Relaxed structures from a DFT study of an adlayer of acac on Ni-terminated δ-Ni2Si(100) (axes b < a < c)

They can include metastable forms and reference structures, such as a clean host or a free molecule. Learned potentials proposed many of the starting structures, and made any amorphous part.

A slab (C30H42Ni72O12Si36), relaxed in rev-vdW-DF2 with the first 48 atoms held:
192
Lattice="13.1821 0 0 -5.6624 11.904 0 0 0 27.5" pbc="T T F"
Ni -0.02 1.707 6
Ni 10.021 3.691 6
Ni 6.881 5.675 6
Ni 3.74 7.659 6
Ni 0.599 9.643 6
Ni -2.542 11.627 6
Ni 4.464 1.849 6.646
Ni 1.323 3.833 6.646
Ni -1.818 5.817 6.646
Ni 8.223 7.801 6.646
Ni 5.083 9.785 6.646
Ni 1.942 11.769 6.646
Si 8.826 1.8 6.872
Si 5.686 3.784 6.872
Si 2.545 5.768 6.872
Si -0.596 7.752 6.872
Si -3.737 9.736 6.872
Si 6.305 11.72 6.872
Si 2.235 1.8 7.232
Si -0.905 3.784 7.232
Si 9.136 5.768 7.232
Si 5.995 7.752 7.232
Si 2.854 9.736 7.232
Si -0.286 11.72 7.232
Ni 11.055 1.849 7.459
Ni 7.914 3.833 7.459
Ni 4.773 5.817 7.459
Ni 1.632 7.801 7.459
Ni -1.508 9.785 7.459
Ni -4.649 11.769 7.459
Ni 6.571 1.707 8.104
Ni 3.43 3.691 8.104
Ni 0.289 5.675 8.104
Ni -2.851 7.659 8.104
Ni 7.19 9.643 8.104
Ni 4.049 11.627 8.104
Ni 3.47 0.277 8.508
Ni 0.33 2.261 8.508
Ni 10.371 4.245 8.508
Ni 7.23 6.229 8.508
Ni 4.09 8.213 8.508
Ni 0.949 10.197 8.508
Ni 12.169 0.135 9.154
Ni 9.028 2.119 9.154
Ni 5.887 4.103 9.154
Ni 2.747 6.087 9.154
Ni -0.394 8.071 9.154
Ni -3.535 10.055 9.154
Si 4.66 2.157 9.339
Si 8.419 8.109 9.339
Si 7.802 0.175 9.369
Si 1.516 4.15 9.362
Si -1.621 6.127 9.369
Si 5.276 10.102 9.362
Si 1.197 0.155 9.772
Si 11.243 2.141 9.77
Si 8.099 4.125 9.752
Si 4.957 6.107 9.772
Si 1.82 8.093 9.77
Si -1.323 10.078 9.752
Ni 5.561 0.105 9.928
Ni 2.424 2.104 9.917
Ni -0.72 4.08 9.935
Ni 9.321 6.057 9.928
Ni 6.184 8.056 9.917
Ni 3.04 10.032 9.935
Ni 10.027 0.228 10.562
Ni 6.867 2.187 10.559
Ni 3.742 4.19 10.582
Ni 0.605 6.18 10.562
Ni -2.556 8.138 10.559
Ni 7.502 10.142 10.582
Ni 0.061 1.812 10.997
Ni 10.1 3.798 11.017
Ni 6.94 5.802 11.018
Ni 3.821 7.763 10.997
Ni 0.678 9.75 11.017
Ni -2.482 11.754 11.018
Ni 4.462 1.831 11.604
Ni 1.289 3.814 11.637
Ni -1.838 5.79 11.65
Ni 8.222 7.783 11.604
Ni 5.048 9.767 11.637
Ni 1.921 11.742 11.65
Si 8.784 1.771 12.031
Si -0.639 7.723 12.031
Ni 11.056 1.83 12.131
Si 5.655 3.757 12.066
Ni 7.917 3.857 12.073
Si 2.513 5.707 12.08
Ni 1.634 7.782 12.131
Si -3.767 9.709 12.066
Ni -1.505 9.809 12.073
Si 6.273 11.659 12.08
Ni 4.765 5.829 12.162
Ni -4.658 11.781 12.162
Si 2.289 1.862 12.326
Si 6.049 7.814 12.326
Si -0.861 3.86 12.373
Si 9.172 5.836 12.366
Si 2.899 9.812 12.373
Si -0.25 11.788 12.366
Ni 6.611 1.812 12.962
Ni 3.462 3.74 12.966
Ni 0.346 5.795 12.995
Ni -2.811 7.764 12.962
Ni 7.222 9.693 12.966
Ni 4.106 11.747 12.995
O 11.718 2.806 13.83
O 2.296 8.758 13.83
O 1.845 1.186 13.939
O 5.605 7.137 13.939
O 8.768 5.396 14.037
O -0.654 11.348 14.036
H 9.514 2.889 14.554
H 6.445 4.673 14.589
H 0.092 8.84 14.553
H -2.977 10.625 14.589
H 0.937 3.449 14.691
H 4.697 9.401 14.691
O 9.839 0.299 14.87
O 6.441 1.919 14.878
O 3.316 3.767 14.872
O 0.417 6.251 14.87
O -2.981 7.872 14.878
O 7.076 9.719 14.872
C 2.473 0.785 15.042
C -0.915 2.421 14.975
C 6.232 6.737 15.042
C 2.845 8.373 14.975
C 9.412 4.934 15.098
C -0.01 10.886 15.098
H 4.924 5.105 15.349
H -4.497 11.057 15.349
H 8.072 3.333 15.431
C 9.155 3.505 15.392
C 6.003 5.31 15.374
H -1.35 9.285 15.431
C -0.267 9.456 15.392
C -3.419 11.263 15.374
C 0.175 3.297 15.469
C 3.934 9.249 15.469
H -0.257 4.29 15.658
H 3.503 10.242 15.658
C 10.612 0.614 15.816
C 11.799 1.407 15.792
C 1.19 6.566 15.817
C 2.377 7.359 15.793
C 6.544 1.189 15.902
C 3.16 1.602 15.911
C 3.365 3.01 15.881
C -2.879 7.141 15.902
C 6.92 7.554 15.911
C 7.124 8.962 15.881
C 10.135 5.727 15.958
C 0.713 11.679 15.957
H 9.635 3.181 16.324
H 6.43 5.045 16.349
H 0.212 9.133 16.324
H -2.992 10.997 16.349
H 0.633 2.902 16.383
H 4.393 8.854 16.383
H 12.351 1.359 16.735
H 2.929 7.311 16.735
H 3.468 1.115 16.84
H 7.228 7.067 16.839
H 10.465 5.242 16.879
H 1.043 11.193 16.879
H 6.694 2.95 17.143
H 3.656 4.758 17.118
H -2.73 8.902 17.143
H 7.418 10.709 17.118
C 10.212 0.132 17.206
C 6.856 1.869 17.222
C 3.619 3.668 17.225
H -0.266 5.788 17.21
C 0.79 6.083 17.206
C -2.566 7.822 17.222
C 7.378 9.62 17.225
H 3.495 11.738 17.209
H 7.911 1.704 17.491
H 1.388 5.204 17.49
H -1.511 7.657 17.491
H 5.149 11.158 17.492
H 4.572 3.319 17.65
H 8.329 9.269 17.652
H 2.831 3.391 17.944
H 6.588 9.345 17.942
H 10.383 0.908 17.967
H 6.242 1.455 18.035
H 0.963 6.858 17.968
H -3.18 7.407 18.035

A slab (C35H49Ni72O14Si36), relaxed in rev-vdW-DF2 with the first 48 atoms held:
206
Lattice="13.1821 0 0 -5.6624 11.904 0 0 0 27.5" pbc="T T F"
Ni -0.02 1.707 6
Ni 10.021 3.691 6
Ni 6.881 5.675 6
Ni 3.74 7.659 6
Ni 0.599 9.643 6
Ni -2.542 11.627 6
Ni 4.464 1.849 6.646
Ni 1.323 3.833 6.646
Ni -1.818 5.817 6.646
Ni 8.223 7.801 6.646
Ni 5.083 9.785 6.646
Ni 1.942 11.769 6.646
Si 8.826 1.8 6.872
Si 5.686 3.784 6.872
Si 2.545 5.768 6.872
Si -0.596 7.752 6.872
Si -3.737 9.736 6.872
Si 6.305 11.72 6.872
Si 2.235 1.8 7.232
Si -0.905 3.784 7.232
Si 9.136 5.768 7.232
Si 5.995 7.752 7.232
Si 2.854 9.736 7.232
Si -0.286 11.72 7.232
Ni 11.055 1.849 7.459
Ni 7.914 3.833 7.459
Ni 4.773 5.817 7.459
Ni 1.632 7.801 7.459
Ni -1.508 9.785 7.459
Ni -4.649 11.769 7.459
Ni 6.571 1.707 8.104
Ni 3.43 3.691 8.104
Ni 0.289 5.675 8.104
Ni -2.851 7.659 8.104
Ni 7.19 9.643 8.104
Ni 4.049 11.627 8.104
Ni 3.47 0.277 8.508
Ni 0.33 2.261 8.508
Ni 10.371 4.245 8.508
Ni 7.23 6.229 8.508
Ni 4.09 8.213 8.508
Ni 0.949 10.197 8.508
Ni 12.169 0.135 9.154
Ni 9.028 2.119 9.154
Ni 5.887 4.103 9.154
Ni 2.747 6.087 9.154
Ni -0.394 8.071 9.154
Ni -3.535 10.055 9.154
Si 7.785 0.174 9.305
Si 1.535 4.146 9.314
Si 8.428 8.113 9.304
Si 4.673 2.145 9.445
Si -1.6 6.16 9.405
Si 5.282 10.11 9.351
Si 11.226 2.171 9.714
Si 1.17 0.163 9.778
Si 8.107 4.121 9.753
Si 4.952 6.103 9.772
Si 1.801 8.077 9.781
Si -1.319 10.056 9.773
Ni 5.551 0.076 9.936
Ni 2.426 2.077 9.917
Ni -0.715 4.095 9.861
Ni 9.344 6.057 9.893
Ni 6.192 8.063 9.879
Ni 3.049 10.047 9.888
Ni 10.084 0.309 10.626
Ni 6.863 2.169 10.561
Ni 3.769 4.161 10.579
Ni 0.609 6.119 10.587
Ni -2.579 8.159 10.567
Ni 7.47 10.176 10.614
Ni -0.149 1.753 11.041
Ni 6.954 5.809 10.989
Ni 3.811 7.753 11.001
Ni 0.71 9.76 11.008
Ni -2.561 11.679 11.021
Ni 10.137 3.764 11.097
Ni 1.314 3.73 11.529
Ni 8.276 7.782 11.547
Ni 5.06 9.774 11.617
Ni 1.951 11.806 11.563
Ni 4.549 1.579 11.747
Ni -1.816 5.968 11.679
Si 8.886 1.821 12.031
Si -3.749 9.771 11.967
Si 5.626 3.625 12.064
Si -0.882 3.804 12.128
Ni 7.884 3.845 12.088
Si 2.508 5.647 12.091
Ni 1.559 7.708 12.11
Ni -1.434 9.74 12.094
Ni 4.765 5.739 12.154
Si 9.118 5.722 12.232
Si 6.09 7.799 12.214
Si 2.87 9.814 12.217
Si 6.19 11.721 12.172
Ni -4.74 11.778 12.222
Si 2.302 1.8 12.27
Si -0.02 11.503 12.687
Ni 11.071 1.947 12.778
Si -0.591 7.733 12.843
Ni 3.436 3.623 12.933
Ni 6.748 1.768 13.027
Ni 0.35 5.576 12.987
Ni 7.216 9.621 12.979
Ni 4.023 11.695 12.994
Ni -2.939 7.955 13.129
O 2.101 9.011 13.612
O 5.66 6.842 13.682
O 1.553 1.132 13.791
O 9.433 6.245 13.946
H -1.557 4.35 14.096
H 4.636 8.585 14.307
O 0.238 11.07 14.439
H -2.399 11.185 14.373
H 3.906 0.931 14.547
O -0.394 8.095 14.608
O 8.851 0.039 14.675
H 12.424 0.314 14.796
O 10.786 2.087 14.792
O 3.27 3.463 14.816
H 5.582 4.399 14.759
C 2.579 8.537 14.758
O 6.561 2.007 14.913
H 9.064 3.814 14.87
O 0.489 5.444 14.944
C 5.925 6.524 14.944
O -3.083 8.783 14.896
O 7.022 9.435 14.885
C 1.098 1.334 15.015
C 3.95 8.899 15.097
H 4.003 9.992 15.098
C -1.9 11.875 15.074
C -1.415 4.156 15.16
H 7.571 4.662 15.173
H 4.199 5.388 15.173
C 9.259 5.929 15.214
H -5.076 11.224 15.338
C 5.277 5.271 15.359
C -0.571 11.337 15.444
C 0.128 0.313 15.451
C 8.625 4.614 15.482
C 11.187 2.978 15.622
C 0.364 7.882 15.629
C -0.34 4.836 15.717
C 1.764 7.896 15.65
C 2.576 3.225 15.839
H 3.124 0.129 15.949
C 8.992 0.333 15.9
C 1.53 2.276 15.922
C 6.53 7.308 15.888
C 6.824 8.699 15.887
C -3.316 8.228 16.006
C 6.957 1.825 16.115
H 4.232 8.496 16.072
H 5.268 11.329 16.084
C 9.551 6.848 16.206
H 5.443 5.074 16.42
H -0.187 0.472 16.489
H 8.67 4.348 16.546
C 8.09 1.161 16.589
H 2.228 7.639 16.601
C 4.41 11.575 16.717
C -0.305 11.206 16.804
H 1.053 2.189 16.897
H 5.026 2.315 16.86
H 2.789 5.061 16.933
H 6.553 6.851 16.879
H -1.23 7.196 16.893
C -0.334 7.823 16.945
C 10.967 2.736 17.093
C 2.926 3.983 17.107
H -4.038 9.929 17.081
H 3.976 10.657 17.136
H 9.973 2.291 17.213
C 6.066 2.428 17.182
C -0.065 4.86 17.202
H 9.378 6.521 17.233
H -0.651 8.851 17.162
C -3.275 9.151 17.201
H -2.314 9.68 17.215
O 1.817 10.156 17.159
H 6.286 3.5 17.302
C 6.745 9.319 17.271
H 7.102 10.352 17.288
H 3.978 3.832 17.362
H 0.813 5.472 17.41
H -1.125 11.592 17.415
H 11.711 2.039 17.51
H 10.397 0.286 17.563
H 0.109 3.85 17.589
H 5.694 9.315 17.6
C 0.799 10.717 17.586
H 8.21 1.174 17.675
H 11.001 3.668 17.665
H -0.922 5.271 17.752
H 0.331 7.507 17.755
H 2.315 3.672 17.96
H 7.308 8.716 17.996
H 6.203 1.941 18.156
H -3.428 8.631 18.156
C 0.63 10.847 19.102
H -0.046 11.661 19.399
H 0.219 9.904 19.499
H 1.617 10.993 19.56

A slab (C35H49Ni72O14Si36), relaxed in rev-vdW-DF2 with the first 48 atoms held:
206
Lattice="13.1821 0 0 -5.6624 11.904 0 0 0 27.5" pbc="T T F"
Ni -0.02 1.707 6
Ni 10.021 3.691 6
Ni 6.881 5.675 6
Ni 3.74 7.659 6
Ni 0.599 9.643 6
Ni -2.542 11.627 6
Ni 4.464 1.849 6.646
Ni 1.323 3.833 6.646
Ni -1.818 5.817 6.646
Ni 8.223 7.801 6.646
Ni 5.083 9.785 6.646
Ni 1.942 11.769 6.646
Si 8.826 1.8 6.872
Si 5.686 3.784 6.872
Si 2.545 5.768 6.872
Si -0.596 7.752 6.872
Si -3.737 9.736 6.872
Si 6.305 11.72 6.872
Si 2.235 1.8 7.232
Si -0.905 3.784 7.232
Si 9.136 5.768 7.232
Si 5.995 7.752 7.232
Si 2.854 9.736 7.232
Si -0.286 11.72 7.232
Ni 11.055 1.849 7.459
Ni 7.914 3.833 7.459
Ni 4.773 5.817 7.459
Ni 1.632 7.801 7.459
Ni -1.508 9.785 7.459
Ni -4.649 11.769 7.459
Ni 6.571 1.707 8.104
Ni 3.43 3.691 8.104
Ni 0.289 5.675 8.104
Ni -2.851 7.659 8.104
Ni 7.19 9.643 8.104
Ni 4.049 11.627 8.104
Ni 3.47 0.277 8.508
Ni 0.33 2.261 8.508
Ni 10.371 4.245 8.508
Ni 7.23 6.229 8.508
Ni 4.09 8.213 8.508
Ni 0.949 10.197 8.508
Ni 12.169 0.135 9.154
Ni 9.028 2.119 9.154
Ni 5.887 4.103 9.154
Ni 2.747 6.087 9.154
Ni -0.394 8.071 9.154
Ni -3.535 10.055 9.154
Si 7.798 0.175 9.242
Si 1.529 4.152 9.34
Si -1.611 6.144 9.323
Si 8.417 8.115 9.303
Si 5.288 10.096 9.338
Si 4.666 2.17 9.391
Si 1.821 8.111 9.689
Si 1.189 0.158 9.78
Si 11.252 2.14 9.769
Si 8.097 4.109 9.768
Si 4.936 6.103 9.794
Si -1.337 10.067 9.785
Ni 5.551 0.1 9.881
Ni 2.436 2.102 9.918
Ni -0.704 4.12 9.903
Ni 9.332 6.062 9.861
Ni 6.176 8.033 9.906
Ni 3.041 10.029 9.884
Ni 10.055 0.203 10.578
Ni 6.846 2.179 10.584
Ni 3.762 4.173 10.607
Ni -2.552 8.149 10.579
Ni 7.505 10.143 10.581
Ni 0.669 6.309 10.696
Ni 0.079 1.872 10.956
Ni 6.941 5.768 11.012
Ni 10.129 3.762 11.059
Ni 3.586 7.648 11.094
Ni 0.643 9.581 11.093
Ni -2.541 11.723 11.067
Ni 1.91 11.77 11.43
Ni 8.294 7.767 11.543
Ni 1.311 3.884 11.585
Ni -1.853 5.883 11.569
Ni 5.003 9.623 11.56
Ni 4.506 1.755 11.678
Si 8.859 1.736 11.977
Ni 7.878 3.771 12.126
Si -0.607 7.73 12.135
Si -3.818 9.749 12.081
Si 6.157 11.516 12.082
Ni 11.103 1.73 12.187
Si 5.64 3.657 12.162
Si 9.082 5.66 12.154
Si 2.475 5.808 12.179
Ni 4.771 5.758 12.195
Ni -1.572 9.747 12.175
Si 2.785 9.674 12.167
Si -0.296 11.587 12.185
Ni -4.778 11.8 12.206
Si 2.254 1.89 12.302
Si -0.875 3.86 12.259
Si 6.112 7.724 12.278
Ni 1.574 7.871 12.904
Ni 7.17 9.607 12.944
Ni 3.899 11.534 12.938
Ni 3.407 3.722 12.969
Ni 0.229 5.688 13.04
Ni 6.857 1.778 13.189
Ni -2.863 7.863 13.152
O -1.314 2.913 13.715
O 0.548 11.788 13.74
O 1.573 1.184 13.812
O 9.413 6.195 13.813
O 5.734 6.878 13.81
H 9.913 3.656 14.312
H -1.14 9.811 14.434
H 12.103 0.524 14.64
H 6.348 4.465 14.602
H 3.857 8.307 14.623
H 8.254 3.97 14.699
H 3.379 6.602 14.657
O 2.939 3.921 14.8
O 6.766 9.611 14.81
O 3.552 11.434 14.776
O -0.182 5.615 14.873
O 1.224 8.141 14.851
C 0.416 11.143 14.911
O 7.502 2.04 15.05
H 4.972 2.09 15.023
C -1.062 2.627 15.002
C 9.277 4.171 15.044
C 9.538 5.609 15.008
C 6.258 6.561 14.995
O -2.91 8.463 15.041
H -3.614 10.762 15.007
H -1.676 11.422 14.96
C 1.835 0.992 15.11
C -0.942 10.63 15.161
C 3.459 7.511 15.276
H 10.63 1.189 15.361
C 11.729 1.252 15.376
C 6.025 5.151 15.4
H -5.214 11.318 15.428
H 4.939 4.99 15.504
C -4.15 11.528 15.587
C 2.105 7.904 15.757
C 6.771 8.888 15.844
C 1.42 11 15.829
C 2.828 11.202 15.787
C 2.588 3.332 15.859
C -0.436 4.928 15.899
C 6.778 7.463 15.889
C 2.234 1.955 16.004
C -0.666 3.523 15.958
H 9.422 3.718 16.03
C 5.327 1.992 16.06
C 6.827 2.091 16.143
C 9.817 6.372 16.105
H 4.161 7.336 16.098
C -3.127 7.777 16.085
H -1.045 10.206 16.163
H 6.535 4.896 16.338
H 12.067 1.006 16.39
H 4.985 1.03 16.468
H 4.874 2.775 16.676
H -3.907 11.419 16.651
H 1.06 10.578 16.765
H 2.411 5.213 16.878
H 7.017 7.036 16.866
H 2.229 1.614 17.042
H -0.699 3.113 16.969
H -0.695 6.726 17.027
C 2.636 4.165 17.119
H 9.8 5.868 17.07
H 4.057 10.041 17.077
H 6.446 10.64 17.054
C 3.561 11.022 17.093
C -0.503 5.665 17.211
C 1.978 7.982 17.162
C 6.731 9.591 17.183
H 4.317 11.809 17.203
H -3.3 9.541 17.3
O 9.719 2.228 17.354
C -3.09 8.473 17.414
C 7.324 2.235 17.453
H 3.654 4.141 17.544
O -0.16 8.916 17.645
H 0.464 5.594 17.73
H 2.884 7.679 17.689
H 7.722 9.548 17.657
H -2.065 8.404 17.822
H 1.946 3.794 17.888
H -1.268 5.23 17.87
H 6.025 9.099 17.867
C 8.645 2.263 17.994
C 0.937 8.435 18.014
H 2.878 11.047 17.951
H -3.785 8.01 18.129
H 6.53 2.261 18.204
C 8.745 2.304 19.518
C 1.187 8.34 19.516
H 9.523 3.025 19.809
H 2.174 7.937 19.778
H 9.075 1.314 19.875
H 7.801 2.556 20.018
H 0.409 7.702 19.965
H 1.072 9.34 19.963

A slab (C35H49Ni72O14Si36), relaxed in rev-vdW-DF2 with the first 48 atoms held:
206
Lattice="13.1821 0 0 -5.6624 11.904 0 0 0 27.5" pbc="T T F"
Ni -0.02 1.707 6
Ni 10.021 3.691 6
Ni 6.881 5.675 6
Ni 3.74 7.659 6
Ni 0.599 9.643 6
Ni -2.542 11.627 6
Ni 4.464 1.849 6.646
Ni 1.323 3.833 6.646
Ni -1.818 5.817 6.646
Ni 8.223 7.801 6.646
Ni 5.083 9.785 6.646
Ni 1.942 11.769 6.646
Si 8.826 1.8 6.872
Si 5.686 3.784 6.872
Si 2.545 5.768 6.872
Si -0.596 7.752 6.872
Si -3.737 9.736 6.872
Si 6.305 11.72 6.872
Si 2.235 1.8 7.232
Si -0.905 3.784 7.232
Si 9.136 5.768 7.232
Si 5.995 7.752 7.232
Si 2.854 9.736 7.232
Si -0.286 11.72 7.232
Ni 11.055 1.849 7.459
Ni 7.914 3.833 7.459
Ni 4.773 5.817 7.459
Ni 1.632 7.801 7.459
Ni -1.508 9.785 7.459
Ni -4.649 11.769 7.459
Ni 6.571 1.707 8.104
Ni 3.43 3.691 8.104
Ni 0.289 5.675 8.104
Ni -2.851 7.659 8.104
Ni 7.19 9.643 8.104
Ni 4.049 11.627 8.104
Ni 3.47 0.277 8.508
Ni 0.33 2.261 8.508
Ni 10.371 4.245 8.508
Ni 7.23 6.229 8.508
Ni 4.09 8.213 8.508
Ni 0.949 10.197 8.508
Ni 12.169 0.135 9.154
Ni 9.028 2.119 9.154
Ni 5.887 4.103 9.154
Ni 2.747 6.087 9.154
Ni -0.394 8.071 9.154
Ni -3.535 10.055 9.154
Si 7.795 0.168 9.267
Si 1.529 4.142 9.318
Si -1.614 6.14 9.321
Si 8.409 8.117 9.3
Si 4.672 2.154 9.386
Si 5.264 10.106 9.383
Si 1.191 0.156 9.771
Si 11.24 2.141 9.765
Si 8.094 4.12 9.765
Si 4.955 6.096 9.78
Si 1.829 8.089 9.755
Si -1.33 10.078 9.764
Ni 5.556 0.097 9.917
Ni 2.436 2.098 9.906
Ni -0.714 4.102 9.88
Ni 9.332 6.068 9.86
Ni 6.166 8.057 9.911
Ni 3.018 10.032 9.947
Ni 10.04 0.223 10.583
Ni 6.849 2.205 10.595
Ni 3.812 4.14 10.611
Ni 0.646 6.207 10.611
Ni -2.551 8.156 10.567
Ni 7.48 10.165 10.582
Ni 0.055 1.844 10.936
Ni 6.961 5.815 10.993
Ni 3.743 7.67 11.031
Ni 10.115 3.785 11.065
Ni 0.69 9.638 11.063
Ni -2.541 11.739 11.065
Ni 8.278 7.802 11.54
Ni 1.899 11.838 11.49
Ni 1.302 3.808 11.558
Ni -1.859 5.884 11.571
Ni 4.927 9.706 11.643
Ni 4.522 1.741 11.683
Si 8.863 1.83 11.955
Si 2.569 5.643 12.005
Si -0.582 7.733 12.019
Si -3.792 9.783 12.026
Ni 7.859 3.84 12.13
Ni -1.532 9.773 12.118
Si 6.159 11.555 12.1
Ni 11.107 1.769 12.186
Si 5.634 3.623 12.214
Si -0.896 3.823 12.24
Ni 4.823 5.729 12.204
Si 9.087 5.719 12.172
Ni -4.774 11.812 12.2
Si 2.28 1.866 12.293
Si 6.068 7.799 12.262
Si -0.266 11.604 12.296
Si 2.727 9.821 12.397
Ni 1.703 7.635 12.463
Ni 0.23 5.615 12.948
Ni 7.187 9.637 12.929
Ni 3.41 3.694 13.009
Ni 3.922 11.731 12.972
Ni -2.86 7.937 13.111
Ni 6.906 1.834 13.256
O 1.528 1.193 13.801
O -1.278 2.885 13.76
O 9.412 6.289 13.848
O 5.673 6.897 13.755
O 6.057 0.084 13.928
O 1.845 9.7 13.924
H 9.97 3.785 14.305
C 1.392 8.482 14.284
C 2.368 7.45 14.476
H -0.632 9.094 14.534
H 6.471 4.501 14.555
H 11.971 0.507 14.707
H 8.353 4.052 14.848
O -0.006 5.469 14.814
O 4.203 8.968 14.824
O 6.932 9.622 14.802
O 3.302 11.746 14.755
O 2.913 3.936 14.867
H 1.978 6.528 14.911
C 6.243 6.58 14.92
H -1.628 10.593 14.907
C -1.087 2.609 15.045
C 9.61 5.724 15.031
C 0.112 8.478 15.042
O -2.85 8.579 15.005
H -3.705 10.77 14.966
C 1.771 0.99 15.093
O 7.533 2.239 15.15
C 9.396 4.283 15.099
H -0.274 7.462 15.143
H 5.014 2.246 15.212
C 3.539 8.006 15.184
C 0.26 11.547 15.184
H 4.942 4.956 15.272
C 6.022 5.173 15.305
H 10.538 1.254 15.418
C 11.639 1.26 15.438
H -5.294 11.342 15.389
H 3.96 0.347 15.48
C -1.144 11.313 15.584
C -4.231 11.534 15.558
C 6.823 7.446 15.807
C 6.901 8.868 15.804
C 2.731 11.457 15.835
C 2.56 3.299 15.901
C -0.261 4.849 15.89
C 2.191 1.93 16.002
C -0.659 3.501 16.007
H 0.302 8.899 16.046
C 1.312 11.378 16.048
H 9.636 3.839 16.069
C 9.934 6.507 16.118
C -2.956 7.891 16.066
C 5.398 2.362 16.235
C 6.905 2.373 16.258
H 6.441 4.95 16.294
H 11.959 1.005 16.455
H 5.034 3.309 16.638
H 4.005 6.41 16.589
C 3.685 7.459 16.602
H -1.228 10.951 16.616
H -4 11.408 16.623
H 4.455 10.554 16.673
H 7.08 6.984 16.763
H 5.006 1.569 16.884
H 2.165 1.566 17.032
H -0.736 3.115 17.024
C 3.615 11.167 17.021
H 2.553 5.109 17.071
H 9.968 6 17.083
H 2.714 7.507 17.122
H 6.727 10.586 17.111
H 1.02 11.105 17.064
C 2.589 4.03 17.227
C -0.154 5.66 17.166
H -1.021 6.331 17.221
H 0.743 6.293 17.154
H 4.418 8.055 17.155
C 6.939 9.514 17.176
H -3.012 9.626 17.347
H 9.671 0.216 17.411
C -2.661 8.588 17.377
O 9.822 2.39 17.49
H -1.568 8.62 17.529
C 7.433 2.591 17.552
H 7.934 9.375 17.627
H 3.517 3.792 17.772
H 3.076 10.648 17.827
H 1.754 3.72 17.868
H 6.214 9.043 17.855
C 8.748 2.599 18.1
H -0.155 5.028 18.062
H -3.108 8.062 18.231
H 6.646 2.734 18.298
C 8.851 2.867 19.602
H 9.569 3.684 19.768
H 9.267 1.973 20.094
H 7.895 3.122 20.078
